Relaxed surfaces of NaGa2Zn9 (I41/amd)

Miller indices refer to the conventional cell with roughly a = 10.7 Å, c = 6.8 Å. A slab's termination, or an adsorbate's site, needn't be the most stable one. Unless it was free, the lattice is the bulk crystal's, which may come from another functional.

A (110) slab (16 Ga, 8 Na and 72 Zn atoms), relaxed in r2SCAN:
96
Lattice="6.9215 0 0 0 14.9048 0 0 0 29.7248" pbc="T T F"
Na 0.865 13.042 7.424
Zn 4.326 13.042 7.561
Zn 5.45 0.546 8
Zn 3.202 10.633 8
Zn 5.974 2.989 8.516
Zn 2.677 8.19 8.516
Zn 0.919 1.186 8.701
Zn 3.565 2.282 8.656
Zn 5.087 8.897 8.656
Zn 0.811 9.992 8.701
Ga 5.532 11.31 8.891
Ga 3.12 14.774 8.891
Ga 1.516 3.617 9.186
Ga 0.214 7.562 9.186
Zn 6.502 5.133 9.801
Zn 2.15 6.045 9.801
Zn 2.935 12.371 9.884
Zn 5.717 13.712 9.884
Zn 4.075 4.283 10.119
Zn 4.577 6.896 10.119
Zn 0.537 11.757 10.597
Zn 1.194 14.326 10.597
Zn 2.401 1.821 11.137
Zn 6.251 9.358 11.137
Na 6.02 1.83 11.296
Na 2.632 9.348 11.296
Zn 4.76 11.695 11.577
Zn 3.892 14.388 11.577
Zn 1.147 4.273 11.797
Zn 0.584 6.905 11.797
Zn 5.662 5.044 12.33
Zn 2.99 6.135 12.33
Zn 2.341 12.347 12.44
Zn 6.311 13.737 12.44
Ga 3.555 3.62 12.795
Ga 5.097 7.559 12.795
Ga 6.852 11.265 13.091
Ga 1.8 14.819 13.091
Zn 4.091 1.146 13.577
Zn 1.31 2.452 13.603
Zn 0.42 8.726 13.603
Zn 4.561 10.033 13.577
Zn 5.81 3.153 14.149
Zn 2.842 8.025 14.149
Zn 6.515 0.532 14.337
Zn 2.136 10.646 14.337
Zn 4.326 5.589 14.75
Na 0.865 5.589 14.836
Na 4.326 13.042 14.889
Zn 0.865 13.042 14.975
Zn 3.055 3.194 15.387
Zn 5.597 7.985 15.387
Zn 2.349 0.573 15.576
Zn 6.303 10.606 15.576
Zn 4.771 1.274 16.121
Zn 0.63 2.58 16.147
Zn 1.101 8.598 16.147
Zn 3.881 9.905 16.121
Ga 5.26 3.812 16.634
Ga 3.391 7.366 16.634
Ga 0.094 0.106 16.93
Ga 1.636 11.072 16.93
Zn 2.85 4.894 17.285
Zn 5.802 6.284 17.285
Zn 6.451 12.496 17.395
Zn 2.201 13.587 17.395
Zn 4.045 11.726 17.928
Zn 4.607 14.358 17.928
Zn 0.431 4.243 18.148
Zn 1.299 6.936 18.148
Na 2.559 1.896 18.429
Na 6.093 9.283 18.429
Zn 5.862 1.905 18.588
Zn 2.79 9.273 18.588
Zn 4.655 4.305 19.128
Zn 3.997 6.874 19.128
Zn 1.116 11.735 19.606
Zn 0.615 14.348 19.606
Zn 2.256 4.919 19.841
Zn 6.396 6.26 19.841
Zn 5.61 12.586 19.924
Zn 3.041 13.498 19.924
Ga 4.977 0.109 20.538
Ga 3.675 11.069 20.538
Ga 6.581 3.857 20.834
Ga 2.071 7.321 20.834
Zn 4.38 2.54 21.024
Zn 4.272 8.639 21.024
Zn 0.104 1.444 21.069
Zn 1.626 9.734 21.069
Zn 2.514 0.737 21.209
Zn 6.138 10.441 21.209
Zn 1.989 3.181 21.725
Zn 6.663 7.998 21.725
Zn 0.865 5.589 22.164
Na 4.326 5.589 22.301

A (110) slab (8 Ga, 4 Na and 36 Zn atoms), relaxed in r2SCAN with the first 20 atoms held:
48
Lattice="6.9215 0 0 3.4607 7.4524 0 0 0 29.0965" pbc="T T F"
Zn 8.116 4.301 11.764
Zn 7.457 6.878 11.764
Zn 5.726 4.961 12.425
Zn 2.925 6.218 12.425
Ga 1.73 0 12.999
Ga 3.461 3.726 12.999
Zn 3.996 1.235 13.574
Zn 1.195 2.491 13.574
Zn 6.386 0.574 14.234
Zn 5.726 3.152 14.234
Zn 4.326 5.589 14.862
Na 7.787 5.589 14.862
Zn 2.266 0.574 15.491
Zn 2.925 3.152 15.491
Zn 4.656 1.235 16.151
Zn 7.457 2.491 16.151
Ga 0 0 16.726
Ga 5.191 3.726 16.726
Zn 2.925 4.961 17.3
Zn 5.726 6.218 17.3
Na 4.326 5.589 7.463
Zn 7.787 5.589 7.595
Zn 5.708 0.572 7.954
Zn 6.404 3.154 7.954
Zn 1.144 1.272 8.706
Zn 4.047 2.454 8.706
Ga 3.412 0.03 9.113
Ga 1.779 3.696 9.113
Zn 6.423 4.965 9.879
Zn 9.15 6.214 9.879
Zn 3.992 4.281 10.488
Zn 4.66 6.898 10.488
Zn 2.596 1.863 11.131
Na 6.056 1.863 11.18
Zn 7.429 4.271 17.996
Zn 8.144 6.908 17.996
Na 2.596 1.863 18.415
Zn 6.056 1.863 18.572
Zn 4.619 4.29 19.331
Zn 4.033 6.889 19.331
Zn 9.111 5.046 19.843
Zn 6.463 6.133 19.843
Ga 6.93 3.787 20.64
Ga 8.644 7.392 20.64
Zn 7.302 1.342 21.028
Zn 4.81 2.384 21.028
Zn 2.795 0.654 21.3
Zn 2.397 3.072 21.3

A (210) slab (20 Ga, 10 Na and 90 Zn atoms), relaxed in r2SCAN with the first 36 atoms held:
120
Lattice="6.9215 0 0 0 23.5666 0 0 0 26.4147" pbc="T T F"
Zn 3.996 2.531 11.1
Zn 5.726 4.559 11.12
Zn 6.386 14.315 11.1
Zn 4.656 16.342 11.12
Zn 1.195 10.416 11.188
Zn 2.266 22.2 11.188
Zn 6.386 2.114 11.935
Zn 3.996 13.897 11.935
Ga 3.461 9.427 12.123
Ga 0 21.21 12.123
Zn 2.925 4.956 12.312
Zn 0.535 16.739 12.312
Zn 2.266 2.511 13.127
Zn 0.535 4.539 13.147
Zn 5.726 8.437 13.059
Zn 1.195 14.294 13.127
Zn 2.925 16.322 13.147
Zn 4.656 20.22 13.059
Zn 0.865 0 13.302
Na 4.326 0 13.302
Ga 5.191 5.892 13.302
Zn 2.596 11.783 13.302
Na 6.056 11.783 13.302
Ga 5.191 17.675 13.302
Zn 4.656 3.346 13.544
Zn 2.925 7.245 13.456
Zn 1.195 9.272 13.476
Zn 5.726 15.13 13.544
Zn 0.535 19.028 13.456
Zn 2.266 21.055 13.476
Zn 0.535 6.827 14.291
Zn 2.925 18.61 14.291
Ga 0 2.357 14.48
Ga 3.461 14.14 14.48
Zn 3.996 9.669 14.669
Zn 6.386 21.453 14.669
Ga 3.714 0.637 7.477
Ga 6.669 12.421 7.477
Zn 0.716 7.524 8.101
Zn 2.744 19.307 8.101
Zn 4.655 11.026 8.313
Zn 5.727 22.81 8.313
Na 6.021 2.518 8.485
Ga 5.169 8.384 8.476
Zn 0.221 10.015 8.533
Na 4.362 14.302 8.485
Ga 5.213 20.167 8.476
Zn 3.239 21.799 8.533
Zn 1.336 0.016 8.575
Zn 2.432 2.464 8.627
Zn 1.208 5.042 8.567
Zn 3.152 6.842 8.581
Zn 2.661 9.318 8.558
Zn 2.124 11.799 8.575
Zn 1.029 14.248 8.627
Zn 2.252 16.825 8.567
Zn 0.309 18.625 8.581
Zn 0.799 21.101 8.558
Zn 5.734 5.913 8.866
Zn 4.648 17.696 8.866
Ga 3.6 4.598 9.545
Ga 6.782 16.382 9.545
Zn 4.111 0.225 10.168
Zn 6.271 12.009 10.168
Zn 1.237 3.71 10.734
Zn 2.224 15.493 10.734
Zn 5.696 9.579 10.779
Zn 3.824 11.547 10.766
Zn 4.686 21.362 10.779
Zn 6.558 23.331 10.766
Ga 1.765 1.172 10.936
Ga 1.696 12.955 10.936
Zn 4.463 7.127 11.013
Zn 5.919 18.91 11.013
Na 0.945 7.129 11.101
Na 2.516 18.912 11.101
Na 2.535 4.688 15.502
Zn 4.673 7.224 15.53
Zn 6.381 9.292 15.55
Na 0.926 16.471 15.502
Zn 5.709 19.007 15.53
Zn 4.001 21.076 15.55
Zn 2.186 1.437 15.564
Zn 5.886 4.678 15.595
Ga 1.714 10.679 15.567
Zn 1.274 13.22 15.564
Zn 4.497 16.462 15.595
Ga 1.747 22.463 15.567
Zn 6.4 0.171 15.765
Zn 4.654 2.202 15.801
Zn 2.222 8.073 15.795
Zn 3.983 11.955 15.765
Zn 5.728 13.985 15.801
Zn 1.238 19.856 15.795
Zn 6.454 11.476 16.915
Zn 3.929 23.26 16.915
Ga 6.831 7.332 17.17
Ga 3.552 19.115 17.17
Zn 4.706 5.947 17.766
Zn 5.677 17.73 17.766
Zn 1.227 9.437 17.918
Zn 2.233 21.22 17.918
Zn 1.309 0.032 17.95
Zn 0.376 5.035 18.016
Zn 2.314 6.835 18.044
Zn 2.152 11.816 17.95
Zn 3.084 16.818 18.016
Zn 1.147 18.618 18.044
Zn 5.793 0.958 18.1
Zn 3.293 1.847 18.085
Ga 5.273 3.498 18.107
Na 4.358 9.39 18.073
Zn 4.59 12.742 18.1
Zn 0.168 13.63 18.085
Ga 5.109 15.281 18.107
Na 6.025 21.173 18.073
Zn 0.879 2.561 18.188
Zn 2.582 14.345 18.188
Zn 2.811 4.346 18.515
Zn 0.65 16.129 18.515

A (100) slab (8 Ga, 4 Na and 36 Zn atoms), relaxed in r2SCAN with the first 20 atoms held:
48
Lattice="6.9215 0 0 0 10.5393 0 0 0 24.0799" pbc="T T F"
Ga 1.73 2.635 10.045
Ga 5.191 7.904 10.045
Zn 6.386 1.355 10.512
Zn 6.386 3.914 10.512
Zn 0.535 6.625 10.512
Zn 0.535 9.184 10.512
Zn 2.266 0.467 11.4
Zn 2.266 4.803 11.4
Zn 4.656 5.737 11.4
Zn 4.656 10.072 11.4
Ga 0 0 12.68
Zn 0.865 2.635 12.68
Na 4.326 2.635 12.68
Ga 0 5.27 12.68
Na 2.596 7.904 12.68
Zn 6.056 7.904 12.68
Zn 2.266 0.467 13.959
Zn 2.266 4.803 13.959
Zn 4.656 5.737 13.959
Zn 4.656 10.072 13.959
Ga 3.461 0 7.18
Ga 3.461 5.27 7.18
Na 6.02 2.635 7.403
Na 0.902 7.904 7.403
Zn 2.809 2.635 7.541
Zn 4.112 7.904 7.541
Zn 1.248 0.425 8.595
Zn 1.248 4.844 8.595
Zn 5.674 5.695 8.595
Zn 5.674 10.114 8.595
Zn 3.986 1.308 9.552
Zn 3.986 3.962 9.552
Zn 2.936 6.578 9.552
Zn 2.936 9.231 9.552
Zn 6.35 1.396 14.919
Zn 6.35 3.874 14.919
Zn 0.571 6.666 14.919
Zn 0.571 9.143 14.919
Ga 1.746 2.635 15.398
Ga 5.175 7.904 15.398
Zn 3.849 1.286 15.99
Zn 3.849 3.983 15.99
Zn 3.073 6.556 15.99
Zn 3.073 9.253 15.99
Zn 1.267 0.39 16.565
Zn 1.267 4.88 16.565
Zn 5.654 5.659 16.565
Zn 5.654 10.15 16.565

A (310) slab (16 Ga, 8 Na and 72 Zn atoms), relaxed in r2SCAN with the first 34 atoms held:
96
Lattice="6.9215 0 0 3.4607 16.6641 0 0 0 28.1799" pbc="T T F"
Zn 3.996 1.971 11.629
Zn 9.187 16.626 11.895
Zn 1.195 0.848 12.191
Zn 3.996 4.399 12.438
Zn 7.457 7.266 12.409
Na 4.326 14.164 12.424
Zn 7.787 14.164 12.424
Zn 4.656 10.817 12.656
Zn 9.187 11.703 12.952
Zn 7.457 9.693 13.218
Ga 3.461 0 13.257
Zn 2.925 6.971 13.295
Ga 5.191 8.332 13.257
Zn 1.195 4.961 13.562
Zn 5.726 5.847 13.857
Zn 2.596 2.5 14.09
Na 6.056 2.5 14.09
Zn 2.925 9.398 14.104
Zn 6.386 12.265 14.076
Zn 9.187 15.817 14.323
Zn 1.195 0.038 14.618
Ga 3.461 4.999 14.923
Ga 8.652 13.331 14.923
Zn 6.386 14.693 14.885
Zn 3.996 11.97 14.962
Zn 5.726 9.96 15.228
Zn 8.116 10.846 15.524
Zn 3.996 0.6 15.742
Zn 4.326 7.499 15.756
Na 7.787 7.499 15.756
Zn 3.996 14.397 15.771
Zn 1.195 4.152 15.989
Zn 5.726 5.038 16.285
Zn 3.996 3.028 16.551
Na 6.128 15.951 7.438
Zn 9.473 15.941 7.652
Zn 5.921 12.666 7.75
Zn 8.351 13.624 7.773
Zn 2.95 9.289 7.908
Zn 3.427 11.795 7.858
Ga 6.896 1.659 8.014
Zn 7.923 11.067 7.994
Ga 5.411 10.151 8.102
Zn 7.404 8.62 8.535
Zn 4.889 7.756 8.778
Zn 4.058 14.028 8.843
Zn 2.487 6.993 8.87
Na 4.355 4.17 8.996
Zn 7.644 3.871 9.07
Zn 4.687 0.948 9.288
Ga 6.938 6.277 9.423
Zn 2.219 1.713 9.514
Zn 4.031 16.391 9.87
Zn 6.463 13.704 10.027
Ga 8.712 15 10.017
Zn 4.687 11.668 10.23
Zn 9.158 12.478 10.326
Zn 6.393 2.226 10.731
Zn 5.886 9.219 10.811
Zn 6.43 16.14 10.759
Zn 2.181 5.781 11.024
Na 2.567 9.276 10.953
Zn 4.652 6.723 11.14
Zn 6.402 4.749 11.504
Ga 6.983 11.605 11.455
Ga 1.724 3.309 11.571
Zn 6.413 0.238 16.616
Ga 1.747 1.695 16.62
Ga 3.48 9.977 16.713
Zn 8.084 14.94 16.944
Zn 5.677 15.864 17.147
Zn 6.394 2.692 17.25
Na 5.96 12.425 17.31
Zn 9.337 12.453 17.419
Zn 2.96 5.441 17.537
Zn 5.762 9.106 17.603
Zn 8.123 10.04 17.938
Zn 2.906 7.854 18.23
Ga 5.249 6.552 18.347
Zn 7.436 5.165 18.511
Ga 3.32 15.204 18.484
Zn 2.257 3.255 18.759
Zn 4.792 3.984 18.9
Zn 1.037 0.787 19.071
Na 4.456 0.784 19.254
Zn 7.382 7.697 19.313
Zn 8.091 14.05 19.363
Zn 5.718 14.98 19.539
Zn 3.784 13.183 19.785
Ga 6.874 2.9 19.897
Zn 4.757 8.457 19.982
Ga 8.67 11.676 20.06
Zn 6.736 10.012 20.235
Zn 2.296 9.168 20.322
Zn 4.284 10.845 20.428
Zn 6.229 12.575 20.358

A (001) slab (12 Ga, 6 Na and 54 Zn atoms), relaxed in r2SCAN with the first 30 atoms held:
72
Lattice="10.5393 0 0 0 10.5393 0 0 0 24.8724" pbc="T T F"
Zn 2.168 6.625 10.541
Zn 8.371 6.625 10.541
Zn 2.168 9.184 10.541
Zn 8.371 9.184 10.541
Zn 0 2.635 10.871
Na 5.27 7.904 10.871
Zn 3.99 0.467 11.201
Zn 6.549 0.467 11.201
Zn 3.99 4.803 11.201
Zn 6.549 4.803 11.201
Ga 2.635 2.635 11.736
Ga 7.904 2.635 11.736
Zn 1.279 0.467 12.271
Zn 9.26 0.467 12.271
Zn 1.279 4.803 12.271
Zn 9.26 4.803 12.271
Zn 5.27 2.635 12.601
Na 0 7.904 12.601
Zn 3.102 6.625 12.931
Zn 7.438 6.625 12.931
Zn 3.102 9.184 12.931
Zn 7.438 9.184 12.931
Ga 5.27 0 13.466
Ga 5.27 5.27 13.466
Zn 3.102 1.355 14.002
Zn 7.438 1.355 14.002
Zn 3.102 3.914 14.002
Zn 7.438 3.914 14.002
Na 0 2.635 14.331
Zn 5.27 7.904 14.331
Na 0 2.635 7.496
Zn 1.281 5.785 7.831
Zn 9.258 5.785 7.831
Zn 1.281 10.024 7.831
Zn 9.258 10.024 7.831
Zn 5.27 7.904 7.99
Ga 2.649 7.904 8.132
Ga 7.89 7.904 8.132
Zn 3.985 5.714 8.677
Zn 6.555 5.714 8.677
Zn 3.985 10.095 8.677
Zn 6.555 10.095 8.677
Na 5.27 2.635 8.983
Zn 0 7.904 9.269
Zn 2.24 1.354 9.366
Zn 8.299 1.354 9.366
Zn 2.24 3.915 9.366
Zn 8.299 3.915 9.366
Ga 0 0.025 10.078
Ga 0 5.245 10.078
Zn 1.272 5.681 14.686
Zn 9.267 5.681 14.686
Zn 1.272 10.128 14.686
Zn 9.267 10.128 14.686
Ga 2.643 7.904 15.129
Ga 7.896 7.904 15.129
Zn 3.991 5.707 15.86
Zn 6.549 5.707 15.86
Zn 0 7.904 15.924
Zn 3.991 10.102 15.86
Zn 6.549 10.102 15.86
Na 5.27 2.635 16.326
Zn 2.248 1.394 16.545
Zn 8.291 1.394 16.545
Zn 2.248 3.876 16.545
Zn 8.291 3.876 16.545
Ga 0 0.266 17.013
Ga 0 5.003 17.013
Zn 1.987 6.591 17.321
Zn 8.552 6.591 17.321
Zn 1.987 9.217 17.321
Zn 8.552 9.217 17.321

A (312) slab (20 Ga, 10 Na and 90 Zn atoms), relaxed in r2SCAN with the first 40 atoms held:
120
Lattice="8.2168 0 0 2.3864 19.4881 0 0 0 26.823" pbc="T T F"
Zn 9.428 11.543 11.229
Zn 6.464 3.459 11.25
Zn 3.996 4.455 11.407
Zn 2.499 14.154 11.355
Zn 3.826 11.857 11.602
Zn 7.787 9.668 11.812
Zn 6.199 17.114 12.06
Ga 1.922 5.883 12.211
Ga 6.03 5.883 12.211
Zn 8.248 14.14 12.363
Zn 4.274 2.098 12.61
Zn 2.404 19.398 12.82
Zn 8.064 7.311 13.015
Zn 3.732 17.1 13.068
Zn 2.633 0.224 13.193
Zn 5.597 8.307 13.172
Ga 6.759 2.022 13.412
Zn 8.085 4.458 13.412
Na 2.519 9.33 13.412
Zn 5.467 10.964 13.35
Ga 7.952 11.766 13.412
Na 5.169 14.202 13.412
Zn 7.82 19.074 13.412
Zn 2.221 12.569 13.473
Zn 2.669 3.821 13.63
Zn 2.091 15.225 13.651
Zn 3.956 6.433 13.755
Zn 7.84 16.221 13.808
Zn 5.284 4.135 14.003
Zn 1.028 1.946 14.213
Zn 7.657 9.392 14.46
Ga 5.766 17.649 14.612
Ga 9.874 17.649 14.612
Zn 1.489 6.419 14.763
Zn 8.118 13.865 15.011
Zn 3.862 11.676 15.221
Zn 3.692 19.078 15.416
Zn 5.189 9.378 15.468
Zn 7.055 0.585 15.573
Zn 6.477 11.99 15.594
Ga 0.935 1.978 7.689
Zn 3.109 10.151 7.764
Zn 9.345 17.465 8.111
Zn 6.585 13.243 8.223
Zn 5.274 15.471 8.231
Ga 2.381 7.875 8.294
Zn 7.862 15.502 8.289
Zn 6.468 17.697 8.306
Zn 8.567 4.293 8.438
Zn 8.344 6.78 8.489
Na 8.124 10.168 8.487
Ga 3.756 17.488 8.514
Na 5.467 5.307 8.551
Zn 5.58 0.129 8.718
Zn 2.8 0.52 8.722
Zn 2.768 3.325 8.677
Zn 4.944 8.586 8.66
Zn 5.17 11.255 8.667
Zn 2.379 15.2 8.81
Zn 6.978 2.36 8.929
Zn 8.181 0.043 8.977
Zn 2.561 12.224 8.996
Zn 2.393 5.622 9.57
Ga 8.688 13.549 9.691
Zn 4.605 2.289 9.866
Ga 4.528 13.64 9.853
Zn 6.702 7.669 10.245
Zn 2.78 9.764 10.365
Zn 8.095 5.394 10.712
Zn 1.122 7.929 10.721
Zn 6.598 15.044 10.659
Zn 4.139 16.062 10.786
Zn 3.942 7.349 10.935
Zn 3.982 18.651 10.896
Ga 5.296 9.793 10.987
Zn 6.618 12.24 11.038
Ga 6.485 19.444 11.025
Zn 6.595 0.746 11.074
Na 1.286 2.383 11.149
Na 9.219 17.06 11.137
Na 6.668 6.446 15.674
Na 3.989 1.628 15.769
Zn 6.846 3.212 15.827
Ga 1.105 4.088 15.799
Zn 9.294 11.287 15.808
Ga 2.397 13.752 15.848
Zn 3.683 4.852 15.916
Zn 3.576 7.437 16.07
Zn 6.577 15.635 16.065
Zn 3.787 16.297 16.093
Zn 7.83 18.144 16.091
Zn 1.074 8.458 16.204
Zn 4.92 13.806 16.43
Zn 9.209 15.912 16.571
Zn 0.832 1.69 16.825
Ga 3.167 9.856 17.007
Ga 7.196 9.998 17.129
Zn 5.365 18.176 17.321
Zn 1.142 6.032 17.661
Zn 5.248 3.874 17.832
Zn 5.094 11.354 17.812
Zn 5.268 8.311 18.022
Zn 6.709 1.691 18.09
Zn 2.476 3.612 18.128
Zn 7.896 4.008 18.235
Zn 2.453 12.276 18.19
Zn 2.639 14.957 18.207
Na 7.745 13.397 18.311
Zn 7.532 16.805 18.302
Zn 7.432 19.42 18.314
Ga 3.85 5.967 18.38
Zn 2.718 0.944 18.522
Zn 7.968 8.027 18.549
Ga 5.231 15.773 18.451
Na 2.304 18.347 18.451
Zn 9.298 10.256 18.615
Zn 6.442 6.063 18.682
Zn 2.372 8.035 18.693
Zn 4.514 13.46 19.002
Ga 0.75 2.041 19.498

A (101) slab (8 Ga, 4 Na and 36 Zn atoms), relaxed in r2SCAN with the first 18 atoms held:
48
Lattice="8.2168 0 0 1.4576 8.0864 0 0 0 25.9642" pbc="T T F"
Zn 7.62 2.935 11.322
Zn 2.204 3.609 11.342
Zn 8.78 5.572 11.342
Zn 7.6 0.093 11.791
Zn 4.819 3.42 11.791
Zn 3.492 1.152 12.237
Zn 6.59 7.275 12.237
Na 3.512 6.369 12.769
Zn 1.024 1.465 13.195
Zn 6.46 4.791 13.195
Ga 0.729 4.043 13.492
Zn 3.214 3.295 13.789
Zn 8.65 6.622 13.789
Na 6.163 1.717 14.215
Zn 3.084 0.811 14.747
Zn 6.183 6.934 14.747
Zn 4.855 4.667 15.193
Zn 2.074 7.993 15.193
Zn 4.072 3.971 7.526
Ga 3.512 6.37 7.456
Zn 9.467 7.346 7.526
Zn 1.806 0.84 7.959
Zn 5.984 5.672 7.959
Na 0.875 4.165 8.256
Zn 7.643 1.324 8.921
Zn 6.039 3.244 8.921
Zn 3.526 2.221 9.201
Zn 7.648 7.119 9.201
Zn 4.895 7.525 9.661
Zn 3.789 4.973 9.943
Zn 2.187 6.89 9.943
Ga 1.476 1.19 10.602
Ga 5.526 1.185 10.569
Ga 6.27 5.285 10.602
Zn 0.915 2.527 15.642
Zn 7.487 4.495 15.642
Zn 2.123 5.209 15.565
Ga 4.185 6.932 16.353
Ga 3.397 2.837 16.565
Ga 8.232 6.883 16.565
Zn 4.869 0.636 16.918
Zn 7.511 1.182 17.29
Zn 5.875 3.139 17.29
Zn 1.857 0.997 17.535
Zn 6.148 5.694 17.535
Zn 3.766 4.932 18.056
Zn 2.142 6.874 18.056
Na 8.921 4.023 18.445

A (112) slab (16 Ga, 8 Na and 72 Zn atoms), relaxed in r2SCAN with the first 34 atoms held:
96
Lattice="8.2168 0 0 0 14.9048 0 0 0 27.3752" pbc="T T F"
Zn 3.084 1.235 11.634
Zn 7.192 13.67 11.634
Zn 0.894 3.152 11.798
Zn 5.003 11.753 11.798
Zn 6.143 6.878 12.327
Zn 2.034 8.027 12.327
Zn 0.617 0.574 12.396
Ga 3.38 3.726 12.362
Ga 7.488 11.179 12.362
Zn 4.725 14.33 12.396
Zn 5.865 4.301 12.926
Zn 1.756 10.604 12.926
Zn 3.675 6.218 13.089
Zn 7.784 8.687 13.089
Zn 7.506 2.491 13.688
Zn 3.397 12.413 13.688
Ga 2.651 0 13.931
Ga 6.759 0 13.931
Zn 4.705 1.863 13.931
Na 0.597 5.589 13.931
Na 4.705 9.315 13.931
Zn 0.597 13.042 13.931
Zn 1.904 2.491 14.175
Zn 6.013 12.413 14.175
Zn 5.735 6.218 14.773
Zn 1.626 8.687 14.773
Zn 3.545 4.301 14.937
Zn 7.654 10.604 14.937
Zn 0.577 0.574 15.466
Ga 6.03 3.726 15.501
Zn 3.267 6.878 15.535
Zn 7.376 8.027 15.535
Ga 1.922 11.179 15.501
Zn 4.685 14.33 15.466
Zn 2.33 2.248 7.507
Ga 1.403 14.841 7.538
Ga 5.432 14.842 7.5
Na 3.41 5.481 7.696
Na 7.566 9.306 7.792
Zn 4.867 2.482 7.913
Zn 3.462 13.101 7.993
Zn 7.395 1.756 8.054
Zn 0.959 12.423 8.155
Zn 6.486 4.315 8.513
Zn 4.418 8.72 8.54
Zn 2.477 10.508 8.516
Zn 0.281 6.153 8.557
Zn 6.073 6.867 9.026
Zn 1.982 7.989 9.034
Zn 7.583 14.26 9.038
Ga 0.713 3.677 9.076
Ga 4.87 11.188 9.127
Zn 3.512 0.559 9.233
Zn 7.267 11.793 9.738
Zn 3.156 3.152 9.805
Zn 5.23 13.681 9.914
Zn 1.048 1.153 9.954
Zn 4.885 4.921 10.508
Zn 0.798 9.983 10.509
Zn 1.966 5.565 10.806
Ga 4.037 7.394 10.778
Ga 8.141 7.515 10.778
Zn 6.099 9.351 10.785
Na 6.139 1.843 10.88
Na 2.086 13.056 10.935
Zn 7.471 4.971 10.995
Zn 3.371 9.929 11.007
Zn 0.266 3.075 16.129
Zn 4.42 11.784 16.111
Zn 6.348 1.273 16.156
Zn 2.259 13.674 16.171
Zn 1.864 4.957 16.666
Zn 6.082 9.965 16.821
Ga 5.335 7.444 17.026
Ga 1.205 7.462 17.04
Na 7.192 13.062 17.015
Zn 3.252 9.365 17.136
Na 3.111 1.897 17.271
Zn 7.345 5.47 17.267
Zn 4.644 4.937 17.452
Zn 0.479 9.979 17.509
Zn 8.172 1.168 18.122
Zn 2.339 11.773 18.083
Zn 4.039 13.767 18.094
Zn 6.274 3.093 18.207
Zn 5.65 0.596 18.54
Zn 1.419 14.165 18.576
Ga 0.573 3.561 18.744
Zn 7.324 7.92 18.746
Ga 4.781 11.393 18.727
Zn 3.197 7.103 18.782
Zn 2.814 4.645 19.073
Zn 4.906 8.841 19.226
Zn 0.79 6.135 19.273
Zn 6.926 10.311 19.458
Zn 0.324 12.053 19.574

A (211) slab (12 Ga, 6 Na and 54 Zn atoms), relaxed in r2SCAN with the first 28 atoms held:
72
Lattice="8.2168 0 0 3.844 12.0086 0 0 0 26.8619" pbc="T T F"
Zn 11.033 9.462 11.306
Zn 6.871 1.929 11.561
Zn 6.627 11.934 11.619
Zn 2.355 4.97 11.66
Zn 6.777 7.359 11.949
Zn 9.428 11.353 11.961
Ga 5.302 9.547 12.106
Zn 9.392 7.741 12.252
Zn 3.826 11.735 12.263
Zn 4.404 2.117 12.552
Zn 3.976 7.161 12.593
Zn 8.105 5.157 12.651
Zn 7.787 9.633 12.906
Na 1.325 2.387 13.567
Zn 6.464 3.437 13.597
Zn 3.996 4.444 13.552
Zn 6.593 0.799 13.953
Ga 4.108 0 14.054
Ga 1.922 6.004 14.054
Ga 6.03 6.004 14.054
Zn 5.467 11.21 14.155
Zn 5.597 8.572 14.511
Na 10.735 9.622 14.541
Zn 8.064 7.564 14.556
Zn 4.274 2.376 15.202
Zn 8.085 4.848 15.515
Zn 3.956 6.851 15.457
Zn 7.657 9.892 15.556
Zn 5.557 4.709 7.73
Zn 4.136 6.896 7.813
Zn 5.571 9.013 7.823
Zn 2.764 4.803 7.88
Ga 8.188 4.721 8.047
Zn 6.922 6.953 8.001
Zn 9.604 7.043 7.972
Zn 1.51 2.655 8.247
Zn 4.097 2.696 8.344
Zn 3.039 9.123 8.55
Zn 2.726 0.401 8.682
Zn 6.73 2.552 8.844
Na 8.169 9.569 9.49
Zn 5.078 10.614 9.649
Zn 10.743 11.437 9.569
Ga 4.877 0.97 10.005
Ga 0.591 1.128 10.079
Zn 5.147 7.823 10.122
Ga 2.698 7.029 10.215
Zn 8.351 6.251 10.252
Zn 8.518 3.695 10.569
Zn 2.742 2.626 10.711
Na 5.371 4.736 10.787
Zn 8.264 0.263 15.832
Zn 2.728 4.353 15.904
Ga 6.817 2.427 15.971
Zn 2.752 0.513 16.183
Zn 5.354 4.679 16.362
Zn 5.457 0.005 16.522
Zn 1.174 2.525 16.572
Zn 9.645 6.956 16.577
Zn 5.209 10.112 16.592
Zn 3.473 8.37 17.514
Zn 9.269 9.34 17.531
Na 6.633 7.33 17.655
Zn 3.677 5.902 17.919
Ga 11.314 10.808 17.96
Zn 7.101 3.964 18.092
Ga 9.595 4.875 18.19
Ga 7.337 10.803 18.16
Zn 7.131 1.275 18.345
Zn 1.427 0.325 18.403
Na 4.008 2.562 18.457
Zn 9.055 2.657 19.157
